Relaxed structures from a DFT study of interstitial Co at the Lomer edge dislocation in Ge (Fd-3m)

They can include metastable forms and reference structures, such as a clean host or a free molecule. Learned potentials proposed many of the starting structures, and made any amorphous part.

The defect in the dipole's cell (CoGe560, charge +1, net moment 2 μB), relaxed in r2SCAN:
561
Lattice="19.962 -20.1924 -2.0262 19.9653 20.1924 1.9898 0 0 16.0607" pbc="T T T"
Ge 20.047 -18.036 -0.018
Ge 22.151 -16.591 -0.021
Ge 18.17 -16.549 -0.018
Ge 20.487 -12.272 -0.019
Ge 24.498 -12.272 -0.024
Ge 16.586 -12.211 -0.015
Ge 12.66 -12.086 -0.013
Ge 10.653 -10.754 -0.014
Ge 14.663 -10.763 -0.014
Ge 18.559 -10.793 -0.016
Ge 22.497 -10.822 -0.022
Ge 26.567 -10.849 -0.026
Ge 8.646 -6.771 -0.009
Ge 12.641 -6.77 -0.012
Ge 16.517 -6.609 -0.014
Ge 20.391 -6.492 -0.019
Ge 24.425 -6.454 -0.024
Ge 28.558 -6.31 -0.027
Ge 32.662 -6.31 -0.03
Ge 10.643 -5.473 -0.01
Ge 6.783 -5.263 -0.008
Ge 14.506 -5.265 -0.012
Ge 18.353 -5.057 -0.018
Ge 22.333 -5.035 -0.021
Ge 26.398 -4.96 -0.026
Ge 34.818 -4.957 -0.032
Ge 30.61 -4.78 -0.03
Ge 9.397 -1.311 -0.01
Ge 11.889 -1.312 -0.01
Ge 5.635 -0.821 -0.004
Ge 15.647 -0.823 -0.016
Ge 1.605 -0.746 -0.003
Ge 19.679 -0.749 -0.018
Ge 23.713 -0.703 -0.02
Ge 37.493 -0.692 -0.036
Ge 27.851 -0.571 -0.029
Ge 33.39 -0.555 -0.032
Ge 25.165 2.189 1.946
Ge 19.684 -19.443 1.989
Ge 22.333 -15.158 1.987
Ge 18.356 -15.133 1.99
Ge 20.394 -13.699 1.988
Ge 24.422 -13.739 1.983
Ge 16.521 -13.581 1.994
Ge 10.645 -9.423 1.997
Ge 14.661 -9.424 1.994
Ge 18.558 -9.399 1.992
Ge 22.497 -9.37 1.985
Ge 26.568 -9.345 1.982
Ge 30.607 -9.336 1.979
Ge 8.632 -8.1 1.999
Ge 12.658 -8.1 1.996
Ge 16.586 -7.979 1.993
Ge 20.486 -7.92 1.989
Ge 24.499 -7.921 1.983
Ge 28.581 -7.829 1.98
Ge 10.643 -4.173 1.998
Ge 6.87 -3.902 1.999
Ge 14.418 -3.904 1.996
Ge 18.167 -3.642 1.99
Ge 22.151 -3.602 1.988
Ge 26.269 -3.5 1.983
Ge 34.953 -3.496 1.976
Ge 30.619 -3.246 1.979
Ge 8.872 -2.598 1.998
Ge 12.416 -2.6 1.997
Ge 5.192 -2.218 2.003
Ge 16.094 -2.218 1.992
Ge 20.045 -2.157 1.988
Ge 24.069 -2.116 1.989
Ge 37.149 -2.11 1.972
Ge 28.245 -1.985 1.981
Ge 32.982 -1.971 1.975
Ge 8.273 1.971 2.001
Ge 13.012 1.97 1.994
Ge 4.104 2.112 2.005
Ge 17.181 2.11 1.989
Ge 21.199 2.146 1.992
Ge 36.063 2.221 1.973
Ge 28.841 2.589 1.989
Ge 32.384 2.601 1.977
Ge 10.641 3.24 1.997
Ge 6.301 3.496 2.001
Ge 14.982 3.496 1.994
Ge 19.096 3.6 1.986
Ge 23.072 3.64 1.967
Ge 26.849 3.915 1.972
Ge 34.386 3.907 1.977
Ge 30.607 4.172 1.975
Ge 8.618 7.827 1.999
Ge 12.668 7.826 1.996
Ge 16.749 7.922 1.991
Ge 20.761 7.934 1.973
Ge 24.666 7.986 1.97
Ge 28.601 8.121 1.963
Ge 10.642 9.335 1.998
Ge 14.679 9.345 1.994
Ge 18.745 9.378 1.99
Ge 22.693 9.407 1.986
Ge 26.591 9.433 1.984
Ge 24.737 13.588 1.983
Ge 16.83 13.741 1.993
Ge 20.861 13.704 1.989
Ge 22.899 15.137 1.986
Ge 18.919 15.161 1.99
Ge 20.047 -18.036 3.997
Ge 22.151 -16.591 3.994
Ge 18.17 -16.549 3.997
Ge 20.487 -12.272 3.996
Ge 24.498 -12.272 3.991
Ge 16.587 -12.211 4.001
Ge 12.66 -12.086 4.004
Ge 10.653 -10.754 4.008
Ge 14.663 -10.763 4.002
Ge 18.559 -10.793 3.999
Ge 22.497 -10.821 3.993
Ge 26.567 -10.849 3.989
Ge 8.646 -6.771 4.007
Ge 12.641 -6.77 4.003
Ge 16.516 -6.609 4.001
Ge 20.39 -6.493 3.996
Ge 24.424 -6.455 3.991
Ge 28.558 -6.311 3.988
Ge 32.663 -6.311 3.985
Ge 10.643 -5.474 4.005
Ge 6.783 -5.263 4.007
Ge 14.506 -5.265 4.003
Ge 18.352 -5.058 3.998
Ge 22.332 -5.038 3.994
Ge 26.398 -4.962 3.99
Ge 34.818 -4.957 3.983
Ge 30.61 -4.781 3.987
Ge 9.398 -1.311 4.005
Ge 11.889 -1.312 4.005
Ge 5.636 -0.821 4.011
Ge 15.648 -0.823 3.999
Ge 19.676 -0.753 3.997
Ge 1.605 -0.746 4.013
Ge 23.712 -0.695 3.994
Ge 37.495 -0.693 3.979
Ge 27.857 -0.567 3.99
Ge 33.395 -0.558 3.983
Ge 7.864 0.555 4.009
Ge 13.421 0.556 4.001
Ge 3.76 0.695 4.012
Ge 17.523 0.695 3.998
Ge 21.563 0.74 3.994
Ge 25.612 0.798 3.992
Ge 35.621 0.824 3.981
Ge 29.381 1.301 3.987
Ge 31.87 1.314 3.987
Co 24.945 3.698 3.995
Ge 10.641 4.775 4.005
Ge 6.433 4.958 4.009
Ge 14.847 4.956 4.002
Ge 18.897 5.025 3.997
Ge 22.844 5.094 3.993
Ge 26.812 5.327 3.99
Ge 34.478 5.266 3.985
Ge 30.631 5.464 3.987
Ge 8.59 6.308 4.006
Ge 12.69 6.308 4.004
Ge 16.814 6.457 4
Ge 20.798 6.529 3.996
Ge 24.733 6.625 3.991
Ge 28.678 6.825 3.989
Ge 32.618 6.777 3.985
Ge 14.684 10.848 4.002
Ge 18.753 10.828 3.999
Ge 22.695 10.801 3.993
Ge 26.592 10.773 3.991
Ge 24.668 12.218 3.991
Ge 16.75 12.275 4.001
Ge 20.763 12.277 3.996
Ge 12.67 12.364 4.004
Ge 19.102 16.594 3.998
Ge 23.084 16.554 3.995
Ge 21.206 18.039 3.995
Ge 19.683 -19.443 6.005
Ge 22.333 -15.158 6.002
Ge 18.354 -15.133 6.006
Ge 20.392 -13.699 6.003
Ge 24.422 -13.739 5.999
Ge 16.518 -13.581 6.009
Ge 10.647 -9.421 6.016
Ge 14.662 -9.424 6.01
Ge 18.558 -9.399 6.007
Ge 22.497 -9.37 6.001
Ge 26.568 -9.345 5.997
Ge 30.607 -9.336 5.994
Ge 8.631 -8.101 6.014
Ge 12.659 -8.099 6.012
Ge 16.586 -7.979 6.009
Ge 20.486 -7.92 6.004
Ge 24.499 -7.921 5.999
Ge 28.581 -7.829 5.996
Ge 10.643 -4.173 6.012
Ge 6.87 -3.902 6.014
Ge 14.418 -3.904 6.011
Ge 18.167 -3.642 6.005
Ge 22.151 -3.602 6
Ge 26.269 -3.5 5.997
Ge 34.953 -3.496 5.991
Ge 30.619 -3.246 5.994
Ge 8.872 -2.598 6.013
Ge 12.416 -2.6 6.012
Ge 5.192 -2.218 6.018
Ge 16.094 -2.218 6.007
Ge 20.045 -2.157 6.006
Ge 24.069 -2.116 6
Ge 37.149 -2.11 5.987
Ge 28.246 -1.984 6
Ge 32.982 -1.971 5.992
Ge 8.273 1.971 6.016
Ge 13.012 1.97 6.01
Ge 4.104 2.112 6.02
Ge 17.181 2.11 6.006
Ge 21.2 2.146 5.996
Ge 25.165 2.188 6.039
Ge 36.063 2.221 5.99
Ge 28.841 2.588 5.986
Ge 32.384 2.601 5.997
Ge 10.641 3.24 6.013
Ge 6.301 3.496 6.016
Ge 14.982 3.495 6.01
Ge 19.096 3.6 6.009
Ge 23.073 3.64 6.021
Ge 26.849 3.915 6.007
Ge 34.386 3.907 5.994
Ge 30.607 4.172 6
Ge 8.618 7.827 6.014
Ge 12.668 7.826 6.011
Ge 16.749 7.922 6.009
Ge 20.76 7.935 6.017
Ge 24.666 7.986 6.012
Ge 28.601 8.121 6.015
Ge 10.642 9.335 6.013
Ge 14.679 9.345 6.01
Ge 18.744 9.379 6.008
Ge 22.693 9.406 5.999
Ge 26.591 9.433 5.997
Ge 24.737 13.588 5.999
Ge 16.83 13.741 6.009
Ge 20.861 13.704 6.004
Ge 22.899 15.137 6.002
Ge 18.919 15.161 6.005
Ge 20.047 -18.036 8.012
Ge 22.151 -16.591 8.009
Ge 18.17 -16.55 8.012
Ge 20.487 -12.272 8.011
Ge 24.498 -12.272 8.006
Ge 16.585 -12.211 8.016
Ge 12.658 -12.087 8.019
Ge 10.646 -10.763 8.02
Ge 14.662 -10.764 8.017
Ge 18.558 -10.793 8.014
Ge 22.497 -10.822 8.008
Ge 26.567 -10.849 8.005
Ge 8.646 -6.771 8.022
Ge 12.642 -6.77 8.02
Ge 16.517 -6.609 8.017
Ge 20.392 -6.492 8.01
Ge 24.425 -6.454 8.006
Ge 28.558 -6.31 8.003
Ge 32.662 -6.31 8.001
Ge 10.643 -5.474 8.02
Ge 6.783 -5.263 8.022
Ge 14.506 -5.264 8.019
Ge 18.353 -5.058 8.014
Ge 22.333 -5.035 8.009
Ge 26.398 -4.96 8.006
Ge 34.818 -4.957 7.999
Ge 30.61 -4.78 8.003
Ge 9.397 -1.311 8.021
Ge 11.889 -1.312 8.02
Ge 5.635 -0.821 8.026
Ge 15.647 -0.822 8.015
Ge 1.604 -0.746 8.028
Ge 19.679 -0.748 8.012
Ge 23.713 -0.702 8.008
Ge 37.493 -0.693 7.995
Ge 27.851 -0.571 8.01
Ge 33.39 -0.555 7.999
Ge 7.864 0.555 8.024
Ge 13.42 0.555 8.017
Ge 3.76 0.695 8.028
Ge 17.523 0.693 8.014
Ge 21.561 0.748 8.013
Ge 35.618 0.824 7.997
Ge 29.363 1.312 8.006
Ge 31.856 1.312 8.002
Ge 10.643 4.775 8.021
Ge 6.434 4.958 8.024
Ge 14.851 4.957 8.017
Ge 18.914 5.035 8.015
Ge 22.903 5.075 8.02
Ge 26.738 5.279 8.016
Ge 34.473 5.267 8.001
Ge 30.613 5.475 8.005
Ge 8.591 6.308 8.022
Ge 12.693 6.308 8.019
Ge 16.822 6.454 8.016
Ge 20.853 6.494 8.015
Ge 24.734 6.623 8.018
Ge 28.615 6.771 8.008
Ge 32.609 6.775 8.001
Ge 14.684 10.849 8.018
Ge 18.753 10.828 8.017
Ge 22.695 10.799 8.009
Ge 26.591 10.771 8.007
Ge 24.667 12.217 8.007
Ge 16.75 12.275 8.017
Ge 20.764 12.276 8.01
Ge 12.67 12.364 8.019
Ge 19.102 16.594 8.013
Ge 23.084 16.554 8.01
Ge 21.206 18.039 8.01
Ge 25.613 0.784 8.052
Ge 19.683 -19.443 10.02
Ge 22.332 -15.158 10.017
Ge 18.354 -15.133 10.021
Ge 20.392 -13.699 10.018
Ge 24.422 -13.739 10.014
Ge 16.517 -13.582 10.024
Ge 10.644 -9.427 10.028
Ge 14.661 -9.424 10.024
Ge 18.558 -9.398 10.022
Ge 22.497 -9.37 10.015
Ge 26.568 -9.345 10.012
Ge 30.608 -9.336 10.009
Ge 8.633 -8.1 10.029
Ge 12.657 -8.102 10.026
Ge 16.586 -7.979 10.024
Ge 20.486 -7.919 10.018
Ge 24.499 -7.921 10.014
Ge 28.581 -7.829 10.011
Ge 10.643 -4.173 10.028
Ge 6.87 -3.902 10.03
Ge 14.418 -3.903 10.026
Ge 18.168 -3.64 10.02
Ge 22.15 -3.603 10.017
Ge 26.269 -3.498 10.014
Ge 34.953 -3.495 10.006
Ge 30.618 -3.245 10.011
Ge 8.871 -2.598 10.028
Ge 12.415 -2.6 10.028
Ge 5.192 -2.218 10.033
Ge 16.095 -2.218 10.023
Ge 20.046 -2.155 10.02
Ge 24.068 -2.117 10.02
Ge 37.149 -2.11 10.002
Ge 28.246 -1.982 10.019
Ge 32.981 -1.971 10.007
Ge 8.272 1.971 10.031
Ge 13.011 1.97 10.024
Ge 4.104 2.112 10.035
Ge 17.179 2.112 10.021
Ge 21.199 2.157 10.019
Ge 25.154 2.225 10.025
Ge 36.063 2.221 10.004
Ge 28.838 2.601 10.013
Ge 32.383 2.6 10.01
Ge 10.64 3.24 10.028
Ge 6.301 3.496 10.031
Ge 14.981 3.495 10.025
Ge 19.093 3.601 10.022
Ge 23.076 3.641 10.019
Ge 26.835 3.903 10.015
Ge 34.385 3.905 10.008
Ge 30.611 4.174 10.012
Ge 8.618 7.826 10.029
Ge 12.669 7.826 10.027
Ge 16.751 7.921 10.024
Ge 20.764 7.925 10.02
Ge 24.667 7.993 10.024
Ge 28.597 8.107 10.013
Ge 10.643 9.334 10.028
Ge 14.681 9.344 10.025
Ge 18.751 9.372 10.022
Ge 22.691 9.405 10.017
Ge 26.595 9.431 10.015
Ge 24.736 13.587 10.014
Ge 16.83 13.741 10.024
Ge 20.861 13.703 10.019
Ge 22.899 15.137 10.017
Ge 18.919 15.161 10.02
Ge 20.047 -18.036 12.027
Ge 22.151 -16.591 12.024
Ge 18.17 -16.55 12.027
Ge 20.487 -12.271 12.027
Ge 24.498 -12.272 12.022
Ge 16.586 -12.211 12.031
Ge 12.658 -12.087 12.033
Ge 10.645 -10.763 12.035
Ge 14.662 -10.764 12.032
Ge 18.558 -10.792 12.029
Ge 22.497 -10.821 12.023
Ge 26.567 -10.849 12.02
Ge 8.646 -6.771 12.038
Ge 12.642 -6.77 12.032
Ge 16.517 -6.608 12.031
Ge 20.391 -6.493 12.026
Ge 24.424 -6.455 12.022
Ge 28.558 -6.31 12.018
Ge 32.663 -6.311 12.015
Ge 10.643 -5.474 12.036
Ge 6.783 -5.263 12.037
Ge 14.506 -5.264 12.033
Ge 18.353 -5.057 12.028
Ge 22.332 -5.037 12.025
Ge 26.398 -4.961 12.02
Ge 34.818 -4.957 12.013
Ge 30.611 -4.782 12.017
Ge 9.397 -1.311 12.036
Ge 11.889 -1.312 12.035
Ge 5.635 -0.821 12.041
Ge 15.648 -0.822 12.03
Ge 1.605 -0.746 12.043
Ge 19.681 -0.747 12.027
Ge 23.723 -0.695 12.025
Ge 37.494 -0.693 12.01
Ge 27.836 -0.559 12.021
Ge 33.391 -0.555 12.014
Ge 7.864 0.555 12.039
Ge 13.42 0.556 12.032
Ge 3.76 0.695 12.043
Ge 17.524 0.695 12.028
Ge 21.566 0.747 12.025
Ge 25.605 0.814 12.023
Ge 35.619 0.824 12.011
Ge 29.366 1.309 12.018
Ge 31.858 1.312 12.017
Ge 10.642 4.775 12.036
Ge 6.434 4.958 12.039
Ge 14.851 4.957 12.032
Ge 18.915 5.037 12.027
Ge 22.895 5.063 12.024
Ge 26.747 5.271 12.02
Ge 34.471 5.266 12.015
Ge 30.612 5.478 12.018
Ge 8.591 6.308 12.037
Ge 12.693 6.308 12.034
Ge 16.823 6.454 12.031
Ge 20.855 6.495 12.027
Ge 24.733 6.61 12.021
Ge 28.614 6.774 12.019
Ge 32.609 6.775 12.016
Ge 14.685 10.848 12.033
Ge 18.755 10.825 12.029
Ge 22.693 10.801 12.023
Ge 26.594 10.773 12.021
Ge 24.668 12.216 12.021
Ge 16.752 12.273 12.031
Ge 20.763 12.277 12.026
Ge 12.671 12.363 12.034
Ge 19.103 16.594 12.028
Ge 23.084 16.554 12.025
Ge 21.206 18.039 12.025
Ge 19.683 -19.443 14.035
Ge 22.333 -15.157 14.032
Ge 18.354 -15.132 14.035
Ge 20.392 -13.699 14.033
Ge 24.422 -13.739 14.029
Ge 16.518 -13.581 14.039
Ge 10.647 -9.421 14.039
Ge 14.662 -9.424 14.039
Ge 18.558 -9.398 14.037
Ge 22.497 -9.369 14.031
Ge 26.568 -9.345 14.027
Ge 30.607 -9.336 14.025
Ge 8.632 -8.101 14.045
Ge 12.659 -8.099 14.04
Ge 16.586 -7.979 14.039
Ge 20.486 -7.919 14.035
Ge 24.499 -7.921 14.029
Ge 28.581 -7.829 14.026
Ge 10.643 -4.173 14.043
Ge 6.87 -3.902 14.045
Ge 14.418 -3.904 14.041
Ge 18.168 -3.64 14.035
Ge 22.15 -3.603 14.031
Ge 26.269 -3.498 14.027
Ge 34.953 -3.495 14.021
Ge 30.618 -3.245 14.023
Ge 8.872 -2.598 14.043
Ge 12.416 -2.6 14.043
Ge 5.192 -2.218 14.048
Ge 16.094 -2.218 14.037
Ge 20.046 -2.155 14.034
Ge 24.068 -2.117 14.029
Ge 37.149 -2.11 14.017
Ge 28.247 -1.983 14.022
Ge 32.981 -1.971 14.021
Ge 8.272 1.971 14.046
Ge 13.011 1.97 14.039
Ge 17.179 2.112 14.035
Ge 21.199 2.157 14.031
Ge 25.154 2.225 14.021
Ge 36.063 2.221 14.019
Ge 28.838 2.601 14.024
Ge 32.383 2.6 14.025
Ge 10.64 3.239 14.043
Ge 6.301 3.496 14.046
Ge 14.981 3.495 14.039
Ge 19.093 3.601 14.034
Ge 23.076 3.641 14.03
Ge 26.835 3.903 14.024
Ge 34.385 3.905 14.023
Ge 30.611 4.174 14.023
Ge 8.618 7.827 14.044
Ge 12.669 7.827 14.041
Ge 16.751 7.921 14.038
Ge 20.764 7.925 14.031
Ge 24.666 7.993 14.019
Ge 28.597 8.107 14.025
Ge 10.643 9.335 14.043
Ge 14.681 9.344 14.04
Ge 18.751 9.372 14.037
Ge 22.691 9.406 14.029
Ge 26.595 9.431 14.027
Ge 24.736 13.587 14.028
Ge 16.83 13.741 14.038
Ge 20.861 13.703 14.034
Ge 22.899 15.137 14.032
Ge 18.919 15.161 14.036
Ge 4.104 2.112 14.05
Ge 13.42 0.556 16.047
Ge 17.523 0.693 16.041
Ge 21.561 0.748 16.037
Ge 25.612 0.785 15.994
Ge 35.618 0.824 16.026
Ge 29.363 1.312 16.03
Ge 31.856 1.312 16.032
Ge 14.851 4.957 16.047
Ge 18.914 5.035 16.04
Ge 22.903 5.075 16.028
Ge 26.738 5.279 16.024
Ge 34.473 5.267 16.029
Ge 30.613 5.475 16.03
Ge 12.693 6.308 16.049
Ge 16.822 6.454 16.045
Ge 20.853 6.494 16.038
Ge 24.734 6.624 16.024
Ge 28.615 6.771 16.031
Ge 32.609 6.775 16.03
Ge 14.684 10.849 16.047
Ge 18.753 10.827 16.042
Ge 22.695 10.799 16.037
Ge 26.591 10.771 16.034
Ge 24.667 12.217 16.036
Ge 16.75 12.275 16.046
Ge 20.764 12.276 16.041
Ge 12.67 12.364 16.049
Ge 19.102 16.594 16.043
Ge 23.084 16.554 16.04
Ge 21.206 18.039 16.04
Ge 7.864 0.555 16.054
Ge 3.76 0.695 16.058
Ge 10.642 4.775 16.05
Ge 6.434 4.958 16.054
Ge 8.591 6.308 16.052
